Relaxed structures from a DFT study of SiH2(NEt2)2 adsorbed on chlorinated monoclinic HfO2(-111), with 2.3 terminal Cl and 6.9 bridging Cl per nm²

They can include metastable forms and reference structures, such as a clean host or a free molecule. Learned potentials proposed many of the starting structures, and made any amorphous part.

The free adsorbate (C8H22N2Si), relaxed in r2SCAN+rVV10:
33
C8H22N2Si
Si -0.591 0.957 -0.739
H -0.918 0.826 -2.186
H -1.022 2.284 -0.214
C -1.52 -2.7 -0.866
C -2.205 -1.341 -0.755
N -1.422 -0.359 -0.022
C -1.419 -0.496 1.429
C -2.69 0.021 2.094
H -0.576 -2.608 -1.405
H -1.306 -3.124 0.116
H -2.154 -3.41 -1.402
H -2.393 -0.95 -1.757
H -3.19 -1.463 -0.286
H -1.255 -1.545 1.706
H -0.554 0.051 1.821
H -3.572 -0.515 1.74
H -2.83 1.081 1.876
H -2.639 -0.104 3.178
C 2.173 -1.168 0.352
C 1.884 -0.223 -0.808
N 1.091 0.938 -0.423
C 1.832 2.047 0.156
C 2.533 2.923 -0.877
H 2.69 -0.65 1.162
H 2.804 -2 0.031
H 1.241 -1.574 0.748
H 2.825 0.107 -1.265
H 1.348 -0.77 -1.591
H 1.138 2.662 0.736
H 2.568 1.658 0.871
H 1.801 3.385 -1.542
H 3.106 3.716 -0.391
H 3.224 2.341 -1.489
